Relaxed structures from a DFT study of Sc on Si's site at the intrinsic stacking fault on (111) in SiC (F-43m)

They can include metastable forms, forms that only their symmetry keeps from distorting, and reference structures, such as a clean host or a free molecule. Many lattices were held, and may come from another functional. Learned potentials proposed many of the starting structures, and made any amorphous part.

A periodic cell with the fault and a point defect at one site (132 C, 1 Sc and 131 Si atoms, charge -1), relaxed in r2SCAN:
264
Lattice="9.2362 -5.3325 0 0 10.6651 0 0 0 27.6685" pbc="T T T"
C 7.696 -2.667 1.871
C 0.002 0 1.867
C 3.079 0 1.871
C 6.156 0 1.867
C 1.54 2.665 1.871
C 4.618 2.665 1.871
C 7.698 2.666 1.871
C 0 5.332 1.871
C 3.079 5.329 1.867
C 6.158 5.332 1.871
C 1.54 7.997 1.871
C 4.618 7.997 1.871
Si 6.158 -3.556 2.505
Si 1.54 -0.889 2.502
Si 4.618 -0.889 2.502
Si 7.693 -0.887 2.499
Si 0.001 1.777 2.502
Si 3.079 1.777 2.505
Si 6.157 1.777 2.502
Si 1.54 4.443 2.502
Si 4.618 4.443 2.502
Si 7.701 4.445 2.499
Si 0 7.109 2.505
Si 3.079 7.105 2.499
C 6.158 -3.556 4.387
C 1.541 -0.89 4.381
C 4.617 -0.89 4.381
C 7.689 -0.885 4.375
C 0.001 1.778 4.381
C 3.079 1.777 4.385
C 6.157 1.778 4.381
C 1.538 4.442 4.381
C 4.619 4.442 4.381
C 7.705 4.448 4.375
C 0 7.109 4.387
C 3.079 7.1 4.375
Si 7.7 -4.442 5.018
Si 6.154 -1.776 5.018
Si 9.226 -1.772 5.004
Si 1.54 0.888 5.02
Si 4.618 0.889 5.02
Si 7.693 0.89 5.018
Si 3.079 3.554 5.02
Si 6.168 3.56 5.004
Si 1.539 6.217 5.018
Si 4.618 6.217 5.018
Si 0.004 8.889 5.018
Si 3.079 8.875 5.004
C 7.702 -4.439 6.9
C 6.151 -1.776 6.9
C 9.215 -1.766 6.867
C 1.541 0.889 6.899
C 4.617 0.889 6.899
C 7.692 0.893 6.9
C 3.079 3.553 6.899
C 6.179 3.567 6.867
C 1.538 6.214 6.9
C 4.62 6.214 6.9
C 0.007 8.889 6.9
C 3.079 8.862 6.867
Si 7.691 -2.66 7.531
Si 0.006 0.003 7.535
Si 3.079 -0.033 7.52
Si 6.151 0.003 7.535
Si 9.227 0.001 7.531
Si 1.511 2.682 7.521
Si 4.646 2.682 7.521
Si 7.702 2.673 7.531
Si 3.079 5.325 7.535
Si 6.166 5.333 7.531
Si 1.543 7.99 7.531
Si 4.615 7.99 7.531
C 3.079 -0.201 9.342
C 1.365 2.767 9.343
C 4.792 2.767 9.343
C 7.664 -2.658 9.419
C 0.007 0.004 9.419
C 6.151 0.004 9.419
C 9.212 0.024 9.418
C 7.729 2.675 9.418
C 3.079 5.325 9.419
C 6.181 5.356 9.418
C 1.53 7.966 9.418
C 4.627 7.966 9.418
Si 6.158 -3.555 10.043
Si 9.212 -3.535 10.032
Si 4.613 -0.92 10.031
Si 7.688 -0.884 10.042
Si 6.182 1.797 10.031
Si 7.706 4.449 10.042
Si 1.51 4.455 10.031
Si 4.648 4.455 10.031
Si 0 7.11 10.043
Si 3.079 7.099 10.042
Si 1.544 9.745 10.031
Sc 3.079 1.777 10.057
C 6.157 -3.555 11.936
C 1.54 -0.888 11.936
C 4.617 -0.888 11.935
C 7.696 -0.888 11.936
C 0.001 1.778 11.936
C 6.157 1.778 11.936
C 1.539 4.443 11.935
C 4.618 4.443 11.935
C 7.697 4.444 11.936
C 0 7.11 11.936
C 3.079 7.109 11.936
C 3.079 1.777 12.169
Si 7.698 -4.442 12.562
Si 3.079 -1.775 12.564
Si 6.155 -1.777 12.563
Si 1.538 0.888 12.601
Si 4.619 0.888 12.601
Si 7.695 0.89 12.562
Si 0.002 3.554 12.564
Si 3.079 3.556 12.601
Si 6.155 3.554 12.563
Si 1.539 6.219 12.562
Si 4.619 6.219 12.562
Si 0.002 8.888 12.562
C 3.079 -1.775 14.465
C 6.16 -1.779 14.462
C 1.518 0.876 14.497
C 4.64 0.876 14.497
C 7.7 0.888 14.462
C 0.002 3.554 14.465
C 3.079 3.58 14.497
C 6.155 3.554 14.464
C 9.234 3.553 14.462
C 1.539 6.224 14.462
C 4.619 6.224 14.462
C 7.694 6.221 14.462
Si 6.158 -3.555 15.086
Si 9.23 -3.557 15.099
Si 4.623 -0.893 15.099
Si 7.698 -0.889 15.087
Si 3.079 1.778 15.077
Si 6.164 1.776 15.099
Si 7.695 4.443 15.086
Si 1.538 4.45 15.099
Si 4.62 4.45 15.099
Si 0 7.11 15.086
Si 3.079 7.112 15.086
Si 1.535 9.772 15.099
C 6.158 -3.555 16.984
C 9.232 -3.552 16.993
C 4.618 -0.894 16.993
C 7.695 -0.888 16.985
C 3.079 1.778 16.983
C 6.162 1.78 16.993
C 1.535 4.446 16.993
C 4.623 4.446 16.993
C 7.699 4.445 16.985
C 0 7.11 16.984
C 3.079 7.108 16.985
C 1.54 9.772 16.993
Si 7.696 -4.443 17.607
Si 6.158 -1.779 17.607
Si 9.234 -1.776 17.61
Si 1.541 0.889 17.604
Si 4.617 0.889 17.604
Si 7.698 0.889 17.607
Si 3.079 3.554 17.604
Si 6.16 3.557 17.61
Si 1.539 6.222 17.607
Si 4.619 6.222 17.607
Si 0 8.887 17.607
Si 3.079 8.885 17.61
C 7.696 -4.444 19.496
C 3.079 -1.779 19.498
C 6.159 -1.778 19.496
C 1.539 0.889 19.494
C 4.618 0.889 19.494
C 7.698 0.888 19.496
C -0.001 3.556 19.498
C 3.079 3.555 19.494
C 6.159 3.556 19.497
C 1.54 6.222 19.496
C 4.619 6.222 19.496
C -0.001 8.887 19.496
Si 4.619 -2.666 20.12
Si 7.697 -2.667 20.12
Si 0 0 20.118
Si 3.079 0 20.118
Si 6.158 0 20.118
Si 1.54 2.666 20.118
Si 4.618 2.666 20.118
Si 7.697 2.666 20.12
Si 0.001 5.333 20.12
Si 3.079 5.332 20.118
Si 6.157 5.333 20.12
Si 1.539 7.999 20.12
C 4.619 -2.666 22.007
C 7.697 -2.667 22.007
C 0 0 22.006
C 3.079 0 22.006
C 6.158 0 22.006
C 1.539 2.666 22.006
C 4.618 2.666 22.006
C 7.697 2.666 22.007
C 0.001 5.333 22.008
C 3.079 5.332 22.006
C 6.158 5.332 22.008
C 1.54 7.999 22.007
Si 6.158 -3.555 22.632
Si 1.54 -0.889 22.631
Si 4.618 -0.889 22.631
Si 7.697 -0.889 22.632
Si 0 1.777 22.632
Si 3.079 1.777 22.631
Si 6.158 1.777 22.631
Si 1.54 4.443 22.632
Si 4.618 4.443 22.631
Si 7.697 4.443 22.632
Si 0 7.11 22.632
Si 3.079 7.11 22.632
C 6.158 -3.555 24.517
C 1.54 -0.889 24.517
C 4.618 -0.889 24.517
C 7.697 -0.889 24.517
C 0 1.777 24.517
C 3.079 1.777 24.515
C 6.158 1.777 24.516
C 1.54 4.443 24.517
C 4.618 4.443 24.517
C 7.697 4.443 24.517
C 0 7.11 24.517
C 3.079 7.11 24.517
Si 7.697 -4.444 25.144
Si 3.079 -1.778 25.145
Si 6.158 -1.778 25.144
Si 1.54 0.888 25.144
Si 4.618 0.889 25.144
Si 7.697 0.889 25.144
Si 0 3.555 25.145
Si 3.079 3.554 25.144
Si 6.158 3.554 25.145
Si 1.54 6.221 25.144
Si 4.619 6.221 25.144
Si 0 8.887 25.144
C 7.697 -4.444 27.028
C 3.079 -1.778 27.028
C 6.158 -1.778 27.028
C 1.54 0.888 27.027
C 4.618 0.888 27.027
C 7.697 0.888 27.028
C 0 3.554 27.029
C 3.079 3.554 27.027
C 6.158 3.554 27.028
C 1.54 6.22 27.028
C 4.619 6.22 27.028
C 0.001 8.887 27.028
Si 4.619 -2.667 27.658
Si 7.697 -2.667 27.658
Si 0.001 0 27.656
Si 3.079 0 27.658
Si 6.157 0 27.656
Si 1.54 2.665 27.658
Si 4.618 2.665 27.658
Si 7.698 2.665 27.658
Si 0 5.332 27.658
Si 3.079 5.331 27.656
Si 6.158 5.332 27.658
Si 1.539 7.998 27.658

A periodic cell with the fault and a point defect at one site (132 C, 1 Sc and 131 Si atoms, charge -1), relaxed in r2SCAN:
264
Lattice="9.2362 -5.3325 0 0 10.6651 0 0 0 27.6685" pbc="T T T"
C 3.079 -0.202 1.8
C 1.364 2.767 1.8
C 4.793 2.767 1.8
C 7.664 -2.658 1.876
C 0.007 0.004 1.876
C 6.15 0.004 1.876
C 9.212 0.024 1.876
C 7.73 2.675 1.876
C 3.079 5.324 1.876
C 6.181 5.357 1.876
C 1.53 7.966 1.876
C 4.627 7.966 1.876
Si 6.157 -3.555 2.502
Si 9.212 -3.535 2.49
Si 4.613 -0.92 2.49
Si 7.688 -0.883 2.5
Sc 3.078 1.778 2.511
Si 6.182 1.797 2.49
Si 7.706 4.449 2.5
Si 1.51 4.455 2.49
Si 4.648 4.455 2.49
Si 0 7.11 2.502
Si 3.079 7.099 2.5
Si 1.544 9.745 2.49
C 6.158 -3.555 4.397
C 1.539 -0.888 4.394
C 4.618 -0.888 4.394
C 7.696 -0.888 4.394
C 0.001 1.777 4.394
C 6.157 1.777 4.394
C 1.54 4.443 4.394
C 4.617 4.443 4.394
C 7.698 4.444 4.394
C 0 7.11 4.397
C 3.079 7.109 4.394
C 3.079 1.777 4.622
Si 7.699 -4.443 5.017
Si 3.079 -1.775 5.015
Si 6.156 -1.776 5.017
Si 7.695 0.889 5.017
Si 0.002 3.554 5.015
Si 6.155 3.554 5.015
Si 1.54 6.219 5.018
Si 4.618 6.219 5.017
Si 0.002 8.889 5.017
Si 1.541 0.89 5.056
Si 4.617 0.889 5.056
Si 3.079 3.554 5.056
C 3.079 -1.776 6.911
C 6.161 -1.778 6.913
C 1.519 0.877 6.948
C 4.639 0.877 6.948
C 7.699 0.886 6.914
C 0.001 3.554 6.912
C 3.079 3.578 6.948
C 6.156 3.554 6.911
C 9.233 3.554 6.914
C 1.54 6.224 6.914
C 4.617 6.224 6.913
C 7.695 6.219 6.914
Si 4.619 -2.664 7.533
Si 7.699 -2.668 7.533
Si 3.079 0 7.543
Si 6.166 -0.005 7.55
Si 1.54 2.666 7.542
Si 4.618 2.666 7.543
Si 7.695 2.664 7.533
Si 0.002 5.332 7.533
Si 3.079 5.343 7.55
Si 6.155 5.332 7.533
Si 9.227 5.327 7.55
Si 1.539 8.001 7.533
C 4.619 -2.665 9.427
C 7.698 -2.668 9.427
C 3.079 -0.002 9.434
C 6.165 -0.005 9.439
C 1.539 2.667 9.434
C 4.619 2.667 9.434
C 7.696 2.665 9.427
C 0.002 5.332 9.427
C 3.079 5.341 9.439
C 6.156 5.332 9.427
C 9.229 5.328 9.439
C 1.539 8 9.427
Si 6.158 -3.555 10.047
Si 0 7.11 10.047
Si 4.62 -0.889 10.051
Si 7.701 -0.891 10.053
Si -0.001 1.776 10.052
Si 3.079 1.777 10.052
Si 6.159 1.776 10.052
Si 1.541 4.445 10.052
Si 4.617 4.445 10.052
Si 7.693 4.441 10.053
Si 3.079 7.115 10.053
Si 1.538 9.776 10.052
C 6.158 -3.555 11.938
C 4.619 -0.89 11.94
C 7.7 -0.891 11.941
C 0 1.777 11.941
C 3.079 1.777 11.941
C 6.158 1.777 11.941
C 1.54 4.444 11.941
C 4.618 4.444 11.941
C 7.694 4.442 11.941
C 0 7.11 11.938
C 3.079 7.113 11.941
C 1.539 9.776 11.941
Si 3.079 -1.777 12.569
Si 6.159 -1.778 12.567
Si 1.539 0.888 12.567
Si 4.619 0.888 12.568
Si 7.698 0.888 12.567
Si 0.002 3.554 12.569
Si 3.079 3.555 12.567
Si 6.157 3.554 12.569
Si 1.54 6.222 12.567
Si 4.618 6.222 12.567
Si 7.696 6.22 12.567
Si -0.001 8.887 12.567
C 7.697 -4.444 14.459
C 3.079 -1.777 14.459
C 6.158 -1.778 14.458
C 1.54 0.888 14.459
C 4.619 0.888 14.459
C 7.698 0.888 14.458
C 0.001 3.554 14.459
C 3.079 3.555 14.459
C 6.157 3.554 14.459
C 1.54 6.221 14.458
C 4.618 6.221 14.458
C 0 8.887 14.458
Si 6.158 -3.556 15.087
Si 1.539 -0.889 15.088
Si 4.619 -0.889 15.087
Si 7.698 -0.89 15.087
Si 0 1.777 15.087
Si 3.079 1.777 15.087
Si 6.158 1.777 15.087
Si 1.54 4.444 15.088
Si 4.618 4.444 15.087
Si 7.697 4.443 15.087
Si 0 7.11 15.087
Si 3.079 7.11 15.087
C 6.158 -3.555 16.977
C 1.54 -0.889 16.977
C 4.619 -0.889 16.977
C 7.697 -0.889 16.977
C 0 1.777 16.977
C 3.079 1.777 16.976
C 6.158 1.777 16.977
C 1.54 4.443 16.977
C 4.618 4.444 16.977
C 7.697 4.443 16.977
C 0 7.11 16.977
C 3.079 7.11 16.977
Si 7.697 -4.444 17.603
Si 3.079 -1.778 17.604
Si 6.158 -1.778 17.603
Si 1.54 0.889 17.603
Si 4.618 0.889 17.603
Si 7.697 0.888 17.603
Si 0 3.555 17.604
Si 3.079 3.554 17.603
Si 6.158 3.555 17.604
Si 1.54 6.221 17.603
Si 4.618 6.221 17.603
Si 0 8.887 17.603
C 7.697 -4.444 19.485
C 3.079 -1.778 19.486
C 6.158 -1.778 19.485
C 1.54 0.889 19.484
C 4.618 0.889 19.484
C 7.697 0.889 19.485
C 0 3.555 19.486
C 3.079 3.554 19.484
C 6.158 3.555 19.486
C 1.54 6.221 19.485
C 4.619 6.221 19.485
C 0 8.887 19.485
Si 4.619 -2.667 20.116
Si 7.697 -2.667 20.116
Si 0.001 0 20.114
Si 3.079 0 20.115
Si 6.157 0 20.114
Si 1.54 2.666 20.115
Si 4.618 2.666 20.115
Si 7.698 2.666 20.116
Si 0 5.332 20.116
Si 3.079 5.331 20.114
Si 6.158 5.332 20.116
Si 1.54 7.998 20.116
C 4.619 -2.668 21.997
C 7.697 -2.666 21.997
C 0.003 0.001 21.992
C 3.079 0 21.996
C 6.156 0.001 21.992
C 1.54 2.665 21.996
C 4.618 2.665 21.996
C 7.698 2.666 21.997
C 0 5.332 21.997
C 3.079 5.329 21.992
C 6.158 5.332 21.997
C 1.54 7.998 21.997
Si 6.158 -3.556 22.63
Si 1.54 -0.889 22.628
Si 4.618 -0.889 22.628
Si 7.693 -0.887 22.625
Si 0.001 1.777 22.628
Si 3.079 1.777 22.63
Si 6.157 1.777 22.628
Si 1.54 4.443 22.628
Si 4.618 4.443 22.628
Si 7.701 4.445 22.625
Si 0 7.109 22.63
Si 3.079 7.105 22.625
C 6.158 -3.555 24.511
C 1.541 -0.889 24.506
C 4.617 -0.889 24.506
C 7.689 -0.884 24.5
C 0.001 1.779 24.506
C 3.079 1.777 24.509
C 6.157 1.779 24.506
C 1.539 4.442 24.506
C 4.619 4.442 24.506
C 7.705 4.448 24.5
C 0 7.11 24.511
C 3.079 7.1 24.5
Si 7.7 -4.442 25.143
Si 6.154 -1.776 25.143
Si 9.226 -1.772 25.129
Si 1.54 0.889 25.145
Si 4.618 0.889 25.146
Si 7.694 0.891 25.143
Si 3.079 3.554 25.146
Si 6.168 3.561 25.13
Si 1.539 6.217 25.143
Si 4.619 6.217 25.143
Si 0.004 8.889 25.143
Si 3.079 8.875 25.13
C 7.702 -4.439 27.025
C 6.151 -1.776 27.025
C 9.215 -1.765 26.992
C 1.541 0.89 27.025
C 4.617 0.89 27.025
C 7.692 0.894 27.025
C 3.079 3.553 27.025
C 6.179 3.567 26.993
C 1.537 6.214 27.025
C 4.62 6.214 27.025
C 0.007 8.889 27.025
C 3.079 8.863 26.993
Si 3.079 -0.033 27.647
Si 1.511 2.682 27.647
Si 4.647 2.682 27.647
Si 7.691 -2.66 27.657
Si 0.007 0.004 27.66
Si 6.151 0.003 27.66
Si 9.227 0.001 27.657
Si 7.702 2.673 27.657
Si 3.079 5.325 27.66
Si 6.166 5.334 27.657
Si 1.543 7.99 27.657
Si 4.615 7.99 27.657

A periodic cell with the fault and a point defect at one site (132 C, 1 Sc and 131 Si atoms, charge -1), relaxed in r2SCAN:
264
Lattice="9.2362 -5.3325 0 0 10.6651 0 0 0 27.6685" pbc="T T T"
Sc 0 0 -0.002
C 4.618 -2.666 1.88
C 7.698 -2.667 1.88
C 3.078 0 1.88
C 6.158 0 1.883
C 1.539 2.666 1.88
C 4.619 2.667 1.88
C 7.697 2.667 1.88
C 0 5.332 1.88
C 3.079 5.332 1.883
C 6.159 5.332 1.88
C 1.54 8 1.88
C 0 0 2.109
Si 6.16 -3.556 2.5
Si 1.539 -0.888 2.542
Si 4.616 -0.888 2.503
Si 7.698 -0.891 2.503
Si 0 1.776 2.542
Si 3.077 1.776 2.501
Si 6.159 1.779 2.503
Si 1.539 4.442 2.503
Si 4.621 4.444 2.503
Si 7.698 4.445 2.542
Si 0 7.113 2.501
Si 3.078 7.112 2.503
C 6.159 -3.556 4.397
C 1.56 -0.901 4.434
C 4.621 -0.891 4.399
C 7.698 -0.886 4.399
C 0 1.801 4.434
C 3.078 1.777 4.397
C 6.155 1.777 4.399
C 1.539 4.447 4.399
C 4.616 4.441 4.399
C 7.677 4.432 4.434
C 0 7.112 4.397
C 3.082 7.109 4.399
Si 7.698 -4.444 5.029
Si 3.088 -1.783 5.036
Si 6.161 -1.778 5.018
Si 1.539 0.888 5.029
Si 4.617 0.887 5.019
Si 7.696 0.891 5.019
Si 6.149 3.55 5.036
Si 0 3.565 5.036
Si 3.077 3.554 5.019
Si 1.54 6.224 5.019
Si 4.62 6.219 5.019
Si 0 8.888 5.029
C 7.696 -4.443 6.92
C 3.087 -1.782 6.925
C 6.16 -1.778 6.912
C 1.541 0.889 6.921
C 4.617 0.888 6.912
C 7.697 0.891 6.912
C 0 3.564 6.925
C 3.078 3.554 6.912
C 6.151 3.551 6.925
C 1.54 6.223 6.913
C 4.62 6.22 6.913
C 0 8.886 6.92
Si 4.623 -2.669 7.539
Si 7.698 -2.665 7.538
Si 0 0 7.538
Si 3.08 -0.002 7.538
Si 6.158 0 7.534
Si 1.539 2.668 7.538
Si 4.614 2.664 7.539
Si 7.695 2.666 7.538
Si 0 5.337 7.539
Si 3.079 5.333 7.534
Si 6.157 5.331 7.538
Si 1.542 7.999 7.538
C 4.621 -2.668 9.428
C 7.697 -2.665 9.428
C 0.001 0 9.428
C 3.08 0 9.428
C 6.158 0 9.424
C 1.54 2.667 9.428
C 4.616 2.665 9.428
C 7.697 2.666 9.428
C 0.001 5.336 9.428
C 3.079 5.333 9.424
C 6.157 5.332 9.428
C 1.54 7.999 9.428
Si 1.54 -0.889 10.05
Si 4.619 -0.889 10.049
Si 7.698 -0.888 10.049
Si 0.001 1.778 10.05
Si 6.157 1.777 10.049
Si 1.54 4.445 10.049
Si 4.618 4.443 10.049
Si 7.697 4.444 10.05
Si 3.08 7.11 10.049
Si 6.159 -3.556 10.051
Si 3.078 1.777 10.051
Si 0 7.111 10.051
C 6.159 -3.555 11.937
C 1.54 -0.889 11.936
C 4.619 -0.889 11.936
C 7.698 -0.888 11.936
C 0.001 1.778 11.936
C 3.079 1.777 11.937
C 6.158 1.777 11.936
C 1.54 4.444 11.936
C 4.618 4.444 11.936
C 7.697 4.444 11.936
C 0.001 7.111 11.937
C 3.08 7.11 11.936
Si 7.698 -4.444 12.566
Si 3.08 -1.778 12.566
Si 6.158 -1.777 12.566
Si 1.54 0.889 12.566
Si 4.619 0.889 12.566
Si 7.697 0.889 12.566
Si 0.001 3.555 12.566
Si 3.079 3.555 12.566
Si 6.158 3.555 12.566
Si 1.54 6.222 12.566
Si 4.619 6.221 12.566
Si 0.001 8.888 12.566
C 7.698 -4.444 14.455
C 3.079 -1.778 14.455
C 6.158 -1.777 14.455
C 1.54 0.889 14.455
C 4.619 0.889 14.455
C 7.697 0.889 14.455
C 0.001 3.555 14.455
C 3.079 3.555 14.455
C 6.158 3.555 14.455
C 1.54 6.221 14.455
C 4.619 6.221 14.455
C 0.001 8.888 14.455
Si 6.158 -3.555 15.086
Si 1.54 -0.889 15.086
Si 4.619 -0.889 15.086
Si 7.698 -0.889 15.086
Si 0.001 1.777 15.086
Si 3.079 1.778 15.086
Si 6.158 1.778 15.086
Si 1.54 4.444 15.086
Si 4.619 4.444 15.086
Si 7.698 4.444 15.086
Si 0.001 7.11 15.086
Si 3.079 7.11 15.086
C 6.158 -3.555 16.974
C 1.54 -0.888 16.972
C 4.619 -0.888 16.973
C 7.697 -0.889 16.973
C 0.001 1.777 16.972
C 3.079 1.778 16.974
C 6.158 1.778 16.973
C 1.54 4.444 16.973
C 4.619 4.444 16.973
C 7.698 4.444 16.972
C 0.001 7.11 16.974
C 3.079 7.11 16.973
Si 7.698 -4.444 17.602
Si 3.079 -1.777 17.601
Si 6.158 -1.777 17.603
Si 1.54 0.889 17.602
Si 4.619 0.889 17.603
Si 7.697 0.889 17.603
Si 0.001 3.554 17.601
Si 3.08 3.555 17.603
Si 6.159 3.556 17.601
Si 1.54 6.221 17.602
Si 4.619 6.221 17.603
Si 0.001 8.888 17.602
C 7.698 -4.444 19.482
C 3.077 -1.776 19.478
C 6.158 -1.777 19.482
C 1.54 0.889 19.482
C 4.619 0.889 19.482
C 7.698 0.888 19.482
C 0.001 3.553 19.478
C 3.08 3.556 19.482
C 6.16 3.556 19.478
C 1.54 6.221 19.482
C 4.618 6.222 19.482
C 0.001 8.888 19.482
Si 4.615 -2.664 20.111
Si 7.698 -2.667 20.114
Si 0.001 0 20.116
Si 3.079 0 20.114
Si 6.158 0 20.116
Si 1.54 2.666 20.114
Si 4.623 2.669 20.111
Si 7.698 2.667 20.114
Si 0.001 5.328 20.111
Si 3.079 5.333 20.116
Si 6.159 5.333 20.114
Si 1.54 7.999 20.114
C 4.61 -2.661 21.986
C 7.696 -2.667 21.992
C 0.001 0 21.995
C 3.079 0.002 21.992
C 6.158 0 21.998
C 1.541 2.665 21.992
C 4.627 2.671 21.986
C 7.699 2.666 21.992
C 0.001 5.323 21.986
C 3.079 5.333 21.997
C 6.159 5.334 21.992
C 1.538 7.999 21.992
Si 6.148 -3.549 22.615
Si 1.539 -0.888 22.631
Si 4.615 -0.886 22.629
Si 7.697 -0.893 22.629
Si 0.001 1.777 22.631
Si 3.09 1.784 22.615
Si 6.162 1.78 22.629
Si 1.54 4.44 22.629
Si 4.622 4.446 22.629
Si 7.698 4.444 22.631
Si 0.001 7.098 22.615
Si 3.076 7.112 22.629
C 6.137 -3.543 24.478
C 1.538 -0.888 24.51
C 4.614 -0.884 24.51
C 7.695 -0.895 24.51
C 0.001 1.776 24.51
C 3.1 1.79 24.478
C 6.165 1.779 24.51
C 1.542 4.437 24.51
C 4.624 4.449 24.51
C 7.699 4.445 24.51
C 0 7.086 24.478
C 3.072 7.112 24.51
Si 7.669 -4.427 25.132
Si 3.073 -1.774 25.146
Si 6.149 -1.776 25.142
Si 1.568 0.905 25.132
Si 4.624 0.896 25.142
Si 7.7 0.881 25.142
Si 0 3.548 25.146
Si 3.088 3.557 25.142
Si 6.164 3.559 25.146
Si 1.537 6.213 25.142
Si 4.613 6.228 25.142
Si 0 8.855 25.132
C 7.522 -4.343 26.954
C 3.072 -1.773 27.03
C 6.134 -1.753 27.03
C 4.651 0.897 27.03
C 7.688 0.856 27.03
C 1.714 0.99 26.954
C 0 3.547 27.03
C 3.103 3.579 27.03
C 6.165 3.559 27.03
C 1.549 6.189 27.03
C 4.586 6.23 27.03
C 0 8.686 26.954
Si 7.668 -2.655 27.644
Si 3.103 0.02 27.644
Si 7.702 2.635 27.644
Si 1.569 2.678 27.644
Si 6.133 5.352 27.644
Si 1.535 7.968 27.644
Si 4.609 -2.661 27.654
Si 6.158 0 27.656
Si 4.628 2.672 27.654
Si 0 5.322 27.654
Si 3.079 5.333 27.656
